Relaxed structures from a DFT study of an O vacancy in amorphous In-Ga-Zn oxide (In:Ga:Zn = 3:1:1)

They can include metastable forms and reference structures, such as a clean host or a free molecule. Learned potentials proposed many of the starting structures, and made any amorphous part.

A periodic cell (Ga14In42O97Zn14, charge +2), relaxed in HSE06:
167
Lattice="13.011 0 0 0 13.011 0 0 0 13.011" pbc="T T T"
Zn 0.96 8.147 0.132
O 5.056 9.788 0.171
In 6.333 0.759 0.492
In 1.382 2.903 0.485
O 12.483 9.453 0.462
O 2.493 4.795 0.813
Ga 3.506 10.664 0.838
In 8.885 11.319 0.757
In 11.181 3.322 0.854
Zn 6.527 8.734 0.943
O 12.886 0.26 1.046
In 7.556 3.531 1.195
O 6.153 5.152 1.197
In 0.266 11.275 1.228
In 4.267 3.816 1.283
Zn 10.902 8.755 1.336
O 5.708 2.441 1.422
O 10.1 1.599 1.49
O 9.447 4.528 1.497
O 2.256 11.782 1.582
O 4.891 12.439 1.565
O 8.044 9.662 1.718
O 7.717 12.805 1.712
O 10.675 11.394 1.824
O 12.936 3.1 1.91
O 1.156 7.585 1.963
O 2.73 2.284 2.057
Zn 11.361 0.295 2.157
O 3.38 9.556 2.525
In 3.196 0.299 2.626
In 2.126 5.946 2.605
O 5.941 7.807 2.64
Ga 5.81 6.001 2.836
Zn 8.85 1.232 2.892
O 4.079 5.178 3.011
O 7.898 3.079 3.186
O 10.478 8.759 3.179
O 0.06 10.523 3.187
In 6.226 12.233 3.218
In 1.556 9.04 3.475
Ga 4.815 9.038 3.463
In 1.098 2.587 3.646
In 8.173 8.903 3.721
In 9.644 4.273 3.804
In 10.93 10.734 3.814
O 1.421 4.579 3.93
O 11.396 5.337 3.88
O 6.098 10.301 3.932
O 8.711 6.754 3.986
O 4.695 0.328 4.141
Zn 10.649 7.107 4.128
O 11.722 12.807 4.066
O 1.666 0.54 4.206
O 7.708 0.36 4.353
O 9.912 2.196 4.486
O 6.155 5.361 4.499
O 1.736 7.22 4.599
O 8.979 10.7 4.556
In 0.516 11.87 4.902
In 4.376 4.36 5.037
In 0.133 5.725 5.064
In 7.701 2.347 5.155
O 4.392 8.566 5.174
O 3.146 2.647 5.298
O 1.446 10.045 5.385
O 0 2.494 5.548
In 11.303 1.135 5.618
Ga 4.449 1.306 5.633
Ga 8.298 12.056 5.559
O 8.578 4.277 5.714
In 7.626 6.267 5.734
O 11.913 7.38 5.714
O 7.405 8.462 5.767
O 11.687 10.666 5.909
O 5.723 2.667 5.968
In 5.724 9.859 6.147
In 2.962 7.639 6.329
In 1.688 1.396 6.426
O 6.721 11.722 6.4
O 3.636 5.581 6.506
In 12.955 9.067 6.479
O 9.762 12.699 6.531
O 0.166 12.995 6.762
O 3.513 0.409 6.965
O 0.646 5.199 6.986
O 10.949 4.782 7.075
O 8.112 2.093 7.232
Ga 9.497 3.673 7.266
O 6.535 5.461 7.414
O 8.986 6.792 7.412
Ga 10.606 11.082 7.376
O 10.812 2.197 7.466
In 12.537 3.526 7.528
In 11.084 6.738 7.561
O 1.34 8.043 7.586
O 4.013 10.343 7.558
In 8.278 8.695 7.821
In 6.557 3.4 7.891
In 2.422 4.632 7.891
O 11.282 8.991 7.925
O 1.527 2.72 8.103
O 4.268 7.577 8.059
O 6.404 9.499 8.172
O 9.012 10.552 8.168
Ga 3.605 12.019 8.224
Zn 6.862 11.451 8.315
In 9.441 0.839 8.39
Ga 5.042 5.982 8.393
O 4.471 4.144 8.668
Zn 0.063 12.645 8.74
O 8.551 4.079 8.847
Ga 4.616 9.171 8.931
O 11.055 12.137 8.874
O 1.981 12.004 9.165
O 5.184 12.164 9.272
In 8.025 5.963 9.38
O 7.941 12.719 9.385
O 12.438 3.75 9.629
O 2.321 5.755 9.634
O 11.889 6.866 9.556
In 1.416 7.676 9.624
Ga 11.527 8.704 9.715
O 8.703 7.833 9.8
Zn 6.28 0.655 9.933
O 6.362 2.583 9.858
O 6.036 6.098 9.964
O 2.958 9.009 10.122
O 12.908 0.942 10.186
In 1.41 2.385 10.223
O 9.579 1.777 10.306
O 3.482 1.916 10.304
Ga 4.68 3.276 10.329
O 0.159 9.355 10.289
In 9.386 11.5 10.333
Zn 11.397 2.323 10.368
O 5.371 9.246 10.638
Zn 8.19 3.103 10.809
O 10.43 9.71 10.826
In 1.862 10.718 10.858
In 12.59 5.333 10.982
Zn 3.45 0.442 11.548
In 5.639 11.103 11.468
O 1.213 3.956 11.634
O 8.053 4.978 11.585
O 5.68 0.169 11.716
O 0.948 6.838 11.673
In 8.551 8.674 11.652
In 2.686 5.526 11.765
Ga 3.97 8.695 11.822
Zn 11.962 10.306 11.815
O 7.807 10.637 11.783
O 4.553 4.234 11.896
O 3.519 11.603 11.893
O 0.278 11.678 11.941
In 6.009 5.939 12.047
Ga 12.96 0.512 12.178
O 1.696 1.299 12.204
O 9.946 12.273 12.185
O 11.657 1.949 12.291
O 4.136 6.942 12.273
Zn 9.701 1.157 12.441
O 11.2 4.887 12.425
O 7.933 2.145 12.665
O 7.289 7.421 12.735
O 2.421 9.428 12.721
In 9.424 5.901 12.898
O 10.044 7.825 12.908

A periodic cell (Ga14In42O97Zn14, charge +2), relaxed in r2SCAN:
167
Lattice="13.011 0 0 0 13.011 0 0 0 13.011" pbc="T T T"
Zn 0.874 8.193 0.028
In 6.143 0.831 0.404
In 1.356 2.922 0.447
O 12.464 9.527 0.365
In 8.716 11.405 0.605
Ga 3.694 10.924 0.733
In 11.141 3.276 0.827
O 2.563 4.69 0.75
Zn 6.533 8.634 0.778
O 12.784 0.215 0.985
In 4.341 3.518 1.051
O 6.197 5.042 1.14
In 0.395 11.277 1.152
In 7.589 3.422 1.308
Zn 11.031 8.74 1.349
O 2.302 11.934 1.427
O 10.042 1.551 1.468
O 9.468 4.492 1.547
O 4.888 12.296 1.52
O 7.915 9.718 1.557
O 10.514 11.341 1.747
O 7.675 12.875 1.703
O 1.301 7.598 1.825
O 5.815 2.314 1.853
O 12.905 3.11 1.882
O 2.679 2.243 2.05
Zn 11.272 0.202 2.101
O 3.478 9.683 2.319
In 2.171 5.878 2.504
O 5.893 7.732 2.457
In 3.201 0.308 2.658
Ga 5.777 5.913 2.752
Zn 8.832 1.155 2.914
O 4.092 5.073 2.945
O 10.467 8.731 3.132
O 0.092 10.485 3.082
In 6.278 12.222 3.162
O 7.994 3.067 3.291
Ga 4.843 9.007 3.272
In 1.66 9.047 3.375
In 8.181 9.02 3.492
In 1.088 2.588 3.614
In 10.921 10.71 3.757
In 9.765 4.121 3.891
O 1.365 4.599 3.879
O 11.316 5.429 3.948
O 6.179 10.213 3.859
O 11.7 12.749 4.004
O 4.685 0.161 4.165
O 1.645 0.503 4.197
O 8.565 7.158 4.29
Zn 10.528 7.172 4.291
O 7.695 0.304 4.411
O 9.944 2.082 4.532
O 6.17 5.417 4.474
O 1.711 7.22 4.512
O 8.96 10.643 4.57
In 0.501 11.826 4.835
In 4.418 4.279 4.932
O 4.244 8.634 4.961
In 0.126 5.763 5.064
In 7.706 2.321 5.217
O 3.131 2.581 5.205
O 1.518 10.056 5.294
O 12.988 2.489 5.504
Ga 4.449 1.265 5.587
Ga 8.309 11.999 5.601
In 11.344 1.037 5.652
O 8.588 4.303 5.744
O 11.905 7.406 5.777
O 11.705 10.604 5.83
O 5.694 2.635 5.939
In 7.493 6.324 5.891
In 5.554 9.93 5.975
In 3.026 7.478 6.191
In 1.667 1.361 6.375
O 3.679 5.482 6.428
In 0.051 9.064 6.448
O 6.723 11.61 6.447
O 6.854 8.406 6.506
O 9.788 12.608 6.541
O 0.12 12.965 6.727
O 3.514 0.397 6.938
O 0.75 5.218 6.979
O 10.939 4.865 7.14
O 8.049 2.046 7.274
Ga 9.491 3.715 7.302
Ga 10.649 10.916 7.379
O 10.796 2.226 7.45
In 12.538 3.582 7.474
O 8.925 6.859 7.475
O 1.533 8.095 7.515
O 6.513 5.4 7.569
In 11.005 6.855 7.649
O 4.187 10.454 7.564
In 2.534 4.516 7.869
O 4.359 7.576 7.926
O 1.474 2.696 8.021
In 6.45 3.304 7.981
O 11.474 9.121 7.99
In 8.001 8.678 8.195
O 9.005 10.441 8.18
Zn 6.716 11.521 8.336
Ga 3.643 12.147 8.303
In 9.474 0.811 8.362
Ga 4.978 5.942 8.572
Zn 0.028 12.614 8.72
O 4.516 4.065 8.772
Ga 4.606 9.135 8.818
O 11.073 12.051 8.839
O 8.556 4.011 8.889
O 1.986 11.976 9.126
O 7.986 12.657 9.285
In 7.989 5.897 9.398
O 6.283 9.737 9.387
O 5.177 12.323 9.385
O 2.687 5.855 9.54
In 1.651 7.669 9.534
O 12.426 3.773 9.598
O 12.013 6.954 9.559
Ga 11.843 8.827 9.788
O 8.806 7.722 9.898
O 6.361 2.499 9.977
O 6.03 6.46 10.011
O 12.812 0.948 10.109
O 3.332 1.799 10.063
O 0.549 9.344 10.135
Zn 6.54 0.624 10.182
In 1.328 2.387 10.151
In 9.372 11.359 10.21
O 9.547 1.718 10.31
Zn 11.331 2.379 10.314
O 3.41 9.051 10.257
Ga 4.647 2.934 10.643
Zn 8.189 3.085 10.826
O 10.619 9.688 10.844
In 1.902 10.81 10.89
In 12.577 5.379 10.966
In 5.79 10.966 11.199
O 8.039 4.958 11.505
O 1.214 4.009 11.55
O 1.063 6.869 11.596
Zn 3.343 0.577 11.677
In 2.749 5.501 11.733
In 8.86 8.563 11.743
O 7.978 10.416 11.7
O 4.586 4.388 11.785
O 6.682 12.685 11.841
O 0.234 11.714 11.858
O 3.693 11.702 11.856
Ga 12.866 0.534 12.118
O 1.561 1.336 12.149
In 6.066 5.911 12.054
Ga 3.779 8.623 12.076
Zn 11.555 10.797 12.129
O 10.057 12.199 12.081
O 11.575 1.942 12.236
Zn 9.644 1.124 12.38
O 4.572 1.902 12.435
O 11.168 4.832 12.365
O 4.161 6.935 12.456
O 7.927 2.183 12.661
O 2.331 9.58 12.714
O 7.475 7.3 12.769
O 5.136 9.692 12.833
In 9.381 5.821 12.921
O 10.257 7.67 12.988

A periodic cell (Ga14In42O97Zn14, charge +2), relaxed in HSE06:
167
Lattice="13.011 0 0 0 13.011 0 0 0 13.011" pbc="T T T"
Zn 0.879 8.191 0.045
In 6.149 0.835 0.399
O 12.463 9.534 0.372
In 1.374 2.933 0.456
In 8.716 11.393 0.62
Ga 3.692 10.934 0.731
In 11.15 3.253 0.814
O 2.598 4.686 0.754
Zn 6.515 8.625 0.786
O 12.767 0.166 0.963
In 4.356 3.512 1.04
O 6.187 5.039 1.14
In 0.416 11.261 1.146
In 7.594 3.436 1.308
Zn 11.019 8.751 1.348
O 2.304 11.942 1.424
O 10.053 1.542 1.479
O 9.48 4.475 1.522
O 4.88 12.311 1.521
O 7.915 9.702 1.553
O 7.658 12.855 1.7
O 5.833 2.324 1.83
O 1.333 7.597 1.842
O 10.488 11.327 1.775
O 12.905 3.062 1.865
Zn 11.276 0.18 2.098
O 2.684 2.245 2.055
O 3.468 9.707 2.349
O 5.832 7.728 2.443
In 2.185 5.875 2.502
In 3.189 0.313 2.655
Ga 5.759 5.915 2.748
Zn 8.814 1.149 2.901
O 4.084 5.08 2.979
O 10.485 8.742 3.144
O 0.108 10.495 3.081
In 6.256 12.231 3.162
O 8.015 3.061 3.285
Ga 4.832 9.017 3.287
In 1.656 9.049 3.385
In 8.214 9.059 3.48
In 1.087 2.596 3.612
O 1.299 4.613 3.821
In 10.942 10.713 3.772
In 9.788 4.084 3.896
O 6.177 10.221 3.86
O 11.29 5.426 3.976
O 11.712 12.743 4.019
O 4.676 0.186 4.151
O 1.646 0.517 4.196
O 8.555 7.225 4.32
Zn 10.518 7.177 4.3
O 7.677 0.306 4.414
O 9.945 2.066 4.54
O 6.187 5.424 4.462
O 1.708 7.23 4.524
O 8.976 10.662 4.564
In 0.512 11.838 4.839
In 4.447 4.294 4.954
O 4.256 8.636 4.982
In 0.125 5.777 5.053
In 7.717 2.324 5.213
O 3.139 2.607 5.214
O 1.49 10.06 5.296
O 12.99 2.486 5.499
Ga 4.439 1.28 5.578
Ga 8.314 12.009 5.595
In 11.352 1.037 5.655
O 8.615 4.297 5.734
O 11.906 7.403 5.791
O 11.701 10.6 5.846
O 5.704 2.632 5.931
In 7.512 6.328 5.883
In 5.58 9.914 5.979
In 3.019 7.488 6.194
In 1.668 1.383 6.375
O 3.668 5.496 6.418
In 0.045 9.063 6.454
O 6.75 11.574 6.453
O 9.784 12.611 6.547
O 6.818 8.376 6.578
O 0.135 12.978 6.719
O 3.506 0.399 6.924
O 0.745 5.196 6.94
O 10.937 4.859 7.198
O 8.051 2.052 7.266
Ga 9.492 3.708 7.304
O 10.799 2.222 7.448
Ga 10.65 10.916 7.392
In 12.541 3.585 7.481
O 6.528 5.374 7.509
O 8.934 6.862 7.488
O 1.527 8.095 7.513
O 4.208 10.44 7.556
In 11.012 6.852 7.653
In 2.525 4.54 7.864
O 1.481 2.715 8.018
In 6.457 3.304 7.976
O 4.312 7.55 7.976
O 11.483 9.114 7.997
In 8.013 8.674 8.209
O 9.017 10.425 8.2
Zn 6.717 11.513 8.344
Ga 3.642 12.135 8.279
In 9.47 0.81 8.357
Ga 5.041 5.936 8.513
O 4.518 4.099 8.746
Zn 0.036 12.62 8.715
Ga 4.605 9.13 8.82
O 11.069 12.055 8.841
O 8.535 4.011 8.878
O 1.995 11.949 9.112
O 7.998 12.651 9.286
In 8.032 5.893 9.407
O 6.265 9.74 9.415
O 5.17 12.323 9.361
In 1.654 7.67 9.531
O 12.449 3.767 9.606
O 2.538 5.805 9.562
O 11.983 6.944 9.572
Ga 11.841 8.816 9.793
O 8.791 7.728 9.909
O 6.349 2.5 9.96
O 6.074 6.413 9.975
O 12.843 0.954 10.109
O 3.321 1.836 10.078
O 0.551 9.324 10.138
Zn 6.527 0.617 10.158
In 1.328 2.414 10.156
In 9.371 11.353 10.219
O 9.551 1.726 10.292
Zn 11.346 2.362 10.311
O 3.401 9.056 10.253
Ga 4.65 2.944 10.648
Zn 8.184 3.081 10.828
O 10.617 9.682 10.846
In 1.902 10.803 10.879
In 12.601 5.377 10.963
In 5.777 10.973 11.203
O 8.068 4.969 11.507
O 1.213 4.006 11.579
O 1.054 6.865 11.617
Zn 3.339 0.592 11.683
In 2.741 5.502 11.731
In 8.831 8.562 11.748
O 7.978 10.421 11.71
O 4.589 4.402 11.771
O 0.245 11.71 11.837
O 3.683 11.705 11.846
O 6.643 12.696 11.827
In 6.065 5.915 12.028
Ga 12.883 0.529 12.115
Ga 3.773 8.636 12.069
Zn 11.567 10.8 12.114
O 10.04 12.183 12.091
O 1.559 1.35 12.164
O 11.568 1.919 12.233
Zn 9.647 1.115 12.375
O 4.583 1.915 12.435
O 11.205 4.833 12.375
O 4.162 6.941 12.394
O 7.936 2.191 12.67
O 7.434 7.312 12.741
O 2.331 9.586 12.714
O 5.12 9.707 12.833
In 9.418 5.803 12.909
O 10.203 7.675 13.01

A periodic cell (Ga14In42O97Zn14, charge +2), relaxed in r2SCAN:
167
Lattice="13.011 0 0 0 13.011 0 0 0 13.011" pbc="T T T"
Zn 0.983 8.123 0.137
O 5.088 9.74 0.164
In 6.345 0.692 0.519
In 1.362 2.842 0.487
O 12.5 9.408 0.476
O 2.476 4.748 0.807
In 8.927 11.3 0.82
In 11.192 3.38 0.909
Zn 6.555 8.692 0.916
Ga 3.551 10.657 0.855
O 12.919 0.289 1.064
In 7.566 3.476 1.221
O 6.168 5.112 1.181
In 0.248 11.27 1.247
In 4.268 3.766 1.26
Zn 10.907 8.709 1.325
O 5.707 2.38 1.444
O 10.122 1.627 1.538
O 9.422 4.546 1.512
O 2.263 11.744 1.605
O 4.93 12.34 1.597
O 8.088 9.592 1.679
O 10.761 11.386 1.816
O 7.764 12.798 1.756
O 12.959 3.123 1.95
O 1.144 7.543 1.959
O 2.74 2.237 2.054
Zn 11.394 0.327 2.183
O 3.409 9.486 2.485
In 3.237 0.253 2.644
In 2.12 5.899 2.602
O 6.022 7.762 2.634
Ga 5.829 5.952 2.826
Zn 8.9 1.205 2.96
O 4.091 5.15 2.983
O 7.882 3.043 3.216
O 10.458 8.711 3.163
O 0.073 10.474 3.197
In 6.308 12.206 3.3
Ga 4.844 8.979 3.43
In 1.584 9.005 3.465
In 1.135 2.546 3.664
In 8.168 8.846 3.692
In 9.593 4.334 3.827
O 11.45 5.305 3.843
In 10.936 10.711 3.804
O 6.12 10.237 3.911
O 1.522 4.532 4.001
O 8.777 6.579 3.981
O 11.767 12.803 4.048
Zn 10.7 7.072 4.104
O 4.741 0.315 4.152
O 1.704 0.494 4.233
O 7.805 0.286 4.423
O 8.948 10.698 4.439
O 9.944 2.237 4.489
O 6.149 5.312 4.497
O 1.725 7.184 4.608
In 0.541 11.828 4.905
In 4.348 4.319 5.016
In 0.143 5.669 5.074
O 4.391 8.511 5.141
In 7.718 2.272 5.186
O 3.154 2.59 5.32
O 1.519 10.005 5.389
In 11.314 1.135 5.601
O 0.031 2.468 5.568
Ga 4.484 1.262 5.665
In 7.617 6.205 5.734
O 11.916 7.361 5.716
O 7.384 8.378 5.688
Ga 8.347 11.89 5.697
O 8.537 4.219 5.771
O 11.755 10.649 5.849
O 5.732 2.64 5.991
In 5.701 9.829 6.117
In 2.963 7.61 6.33
O 6.61 11.754 6.338
In 1.703 1.343 6.449
O 3.663 5.549 6.523
In 12.987 9.039 6.457
O 9.862 12.737 6.475
O 0.176 12.94 6.803
O 3.534 0.369 6.995
O 10.964 4.751 6.997
O 0.655 5.198 7.026
O 8.114 2.036 7.277
Ga 9.515 3.642 7.287
Ga 10.664 11.03 7.324
O 9.01 6.751 7.393
O 8.888 10.595 7.424
O 10.831 2.184 7.497
In 12.546 3.5 7.537
O 6.554 5.455 7.455
In 11.107 6.696 7.558
O 1.339 8.019 7.602
O 4.008 10.307 7.572
In 8.312 8.678 7.717
In 6.57 3.375 7.897
In 2.444 4.585 7.903
O 11.251 9.071 7.915
O 4.28 7.563 8.046
O 1.523 2.679 8.127
O 6.426 9.467 8.141
Ga 3.61 11.984 8.248
Zn 6.819 11.419 8.254
In 9.469 0.773 8.352
Ga 5.031 5.958 8.405
O 4.494 4.102 8.687
Zn 0.068 12.613 8.757
O 8.591 4.062 8.878
Ga 4.644 9.139 8.937
O 10.993 12.047 8.887
O 1.993 12.002 9.211
O 5.202 12.127 9.291
O 7.969 12.586 9.342
In 8.025 5.974 9.363
O 11.889 6.888 9.542
O 12.386 3.742 9.639
O 2.378 5.742 9.637
In 1.423 7.654 9.64
O 8.725 7.887 9.739
Ga 11.514 8.73 9.697
Zn 6.336 0.609 9.92
O 6.391 2.532 9.872
O 6.029 6.125 9.973
O 2.986 8.988 10.135
O 12.848 0.901 10.19
In 1.397 2.333 10.234
O 9.564 1.664 10.316
O 3.49 1.863 10.292
Ga 4.698 3.213 10.341
O 0.156 9.349 10.298
Zn 11.355 2.312 10.376
In 9.453 11.659 10.496
O 5.424 9.204 10.639
Zn 8.216 3.069 10.801
O 10.416 9.772 10.797
In 1.874 10.695 10.9
In 12.57 5.32 10.999
Zn 3.465 0.409 11.535
In 5.671 11.082 11.461
O 1.199 3.925 11.627
O 8.05 4.946 11.555
In 8.569 8.704 11.617
O 5.721 0.154 11.706
O 0.954 6.82 11.673
In 2.694 5.487 11.769
Ga 3.999 8.659 11.831
Zn 11.978 10.238 11.834
O 7.855 10.69 11.823
O 4.56 4.18 11.907
O 3.551 11.588 11.93
O 0.261 11.652 11.97
In 6.027 5.891 12.051
Ga 12.925 0.491 12.186
O 1.688 1.25 12.177
O 11.669 1.988 12.312
O 4.154 6.907 12.307
O 10.052 12.333 12.321
Zn 9.722 1.208 12.545
O 11.176 4.915 12.451
O 7.945 2.118 12.664
O 7.359 7.377 12.72
O 2.439 9.405 12.724
O 10.098 7.839 12.838
In 9.369 5.929 12.905

A periodic cell (Ga14In42O97Zn14, charge +2), relaxed in HSE06:
167
Lattice="13.011 0 0 0 13.011 0 0 0 13.011" pbc="T T T"
Zn 0.989 8.111 0.139
O 5.076 9.752 0.166
In 6.342 0.706 0.532
In 1.391 2.862 0.483
O 12.508 9.408 0.476
O 2.504 4.757 0.805
In 8.895 11.291 0.833
In 11.2 3.343 0.894
Zn 6.545 8.69 0.931
Ga 3.533 10.635 0.852
O 12.899 0.237 1.044
In 7.567 3.492 1.231
O 6.167 5.12 1.188
In 0.283 11.251 1.235
In 4.278 3.779 1.273
Zn 10.904 8.727 1.33
O 5.715 2.404 1.426
O 10.128 1.613 1.545
O 9.441 4.526 1.5
O 2.281 11.762 1.583
O 4.939 12.388 1.614
O 8.072 9.59 1.71
O 10.722 11.351 1.824
O 7.749 12.796 1.758
O 12.964 3.081 1.919
O 1.181 7.541 1.964
O 2.745 2.242 2.051
Zn 11.382 0.279 2.164
O 3.392 9.509 2.507
In 3.239 0.264 2.643
In 2.129 5.893 2.606
O 5.96 7.765 2.63
Ga 5.811 5.961 2.828
Zn 8.887 1.206 2.957
O 4.086 5.136 3.004
O 7.893 3.051 3.219
O 10.478 8.713 3.178
O 0.086 10.484 3.184
In 6.289 12.222 3.309
Ga 4.829 8.998 3.447
In 1.578 9.001 3.475
In 1.12 2.544 3.652
In 8.187 8.855 3.711
In 9.603 4.313 3.831
In 10.945 10.706 3.809
O 11.428 5.299 3.881
O 6.099 10.259 3.92
O 1.454 4.533 3.952
O 8.765 6.612 3.989
Zn 10.69 7.071 4.124
O 11.76 12.792 4.055
O 4.727 0.326 4.159
O 1.696 0.505 4.219
O 7.79 0.29 4.429
O 9.937 2.225 4.496
O 6.152 5.324 4.493
O 8.965 10.694 4.453
O 1.724 7.183 4.611
In 0.536 11.836 4.902
In 4.386 4.318 5.039
In 0.142 5.675 5.075
In 7.737 2.272 5.193
O 4.372 8.537 5.158
O 3.166 2.612 5.327
O 1.486 10.01 5.38
In 11.31 1.131 5.597
O 0.026 2.454 5.56
Ga 4.479 1.277 5.667
In 7.622 6.207 5.728
O 11.922 7.353 5.736
O 7.373 8.38 5.686
Ga 8.349 11.889 5.694
O 8.559 4.225 5.764
O 11.755 10.644 5.856
O 5.748 2.637 5.994
In 5.704 9.835 6.117
In 2.965 7.594 6.329
O 6.624 11.74 6.341
In 1.703 1.358 6.439
O 3.65 5.544 6.512
In 12.986 9.036 6.462
O 9.856 12.738 6.482
O 0.2 12.941 6.793
O 3.526 0.384 6.99
O 0.663 5.165 7
O 10.963 4.754 7.067
O 8.127 2.051 7.279
Ga 9.516 3.64 7.295
Ga 10.66 11.028 7.324
O 6.545 5.443 7.429
O 9 6.768 7.394
O 8.896 10.577 7.427
O 10.836 2.18 7.489
In 12.546 3.497 7.542
In 11.09 6.707 7.563
O 1.346 8.016 7.595
O 4.02 10.323 7.575
In 8.293 8.681 7.716
In 6.582 3.381 7.9
In 2.442 4.59 7.899
O 11.269 9.063 7.917
O 1.528 2.686 8.124
O 4.271 7.551 8.058
O 6.419 9.464 8.135
Ga 3.618 11.999 8.243
Zn 6.809 11.423 8.257
In 9.473 0.77 8.355
Ga 5.05 5.959 8.403
O 4.491 4.118 8.685
Zn 0.084 12.618 8.748
O 8.571 4.077 8.869
Ga 4.635 9.143 8.926
O 10.981 12.042 8.889
O 2.003 11.992 9.203
O 5.204 12.15 9.282
O 7.987 12.576 9.346
In 8.041 5.981 9.37
O 11.867 6.878 9.545
O 12.414 3.729 9.647
O 2.337 5.732 9.632
In 1.432 7.654 9.63
O 8.71 7.891 9.736
Ga 11.521 8.722 9.694
Zn 6.355 0.606 9.939
O 6.383 2.535 9.86
O 6.054 6.111 9.963
O 2.975 8.986 10.13
O 12.874 0.903 10.187
In 1.395 2.349 10.234
O 9.563 1.685 10.295
O 3.481 1.888 10.314
Ga 4.7 3.227 10.333
O 0.164 9.332 10.29
Zn 11.367 2.294 10.376
In 9.445 11.627 10.499
O 5.398 9.232 10.63
Zn 8.214 3.08 10.801
O 10.427 9.758 10.801
In 1.884 10.694 10.882
In 12.59 5.314 10.99
Zn 3.448 0.411 11.53
In 5.668 11.08 11.479
O 1.218 3.93 11.632
O 8.08 4.976 11.55
In 8.567 8.68 11.62
O 5.756 0.133 11.725
O 0.959 6.813 11.666
In 2.701 5.491 11.758
Ga 3.994 8.669 11.819
Zn 12.004 10.224 11.822
O 7.85 10.65 11.826
O 4.572 4.203 11.891
O 0.278 11.645 11.947
O 3.551 11.589 11.909
In 6.03 5.905 12.04
Ga 12.939 0.484 12.183
O 1.68 1.266 12.186
O 11.655 1.955 12.307
O 4.153 6.913 12.265
O 9.985 12.321 12.323
Zn 9.707 1.197 12.547
O 11.217 4.899 12.455
O 7.948 2.145 12.677
O 7.32 7.4 12.704
O 2.44 9.406 12.719
In 9.418 5.899 12.898
O 10.065 7.823 12.868
